Relaxed crystal structures

Rb2ZnSnS4 (I-4), relaxed in r2SCAN:
{"group": "I-4", "cell": {"a": 7.281, "c": 8.595}, "sites": [["Rb", "2a", 0, 0, 0], ["Rb", "2c", 0, 0.5, 0.25], ["Zn", "2b", 0, 0, 0.5], ["Sn", "2d", 0, 0.5, 0.75], ["S", "8g", 0.1492, 0.2535, 0.6115]]}
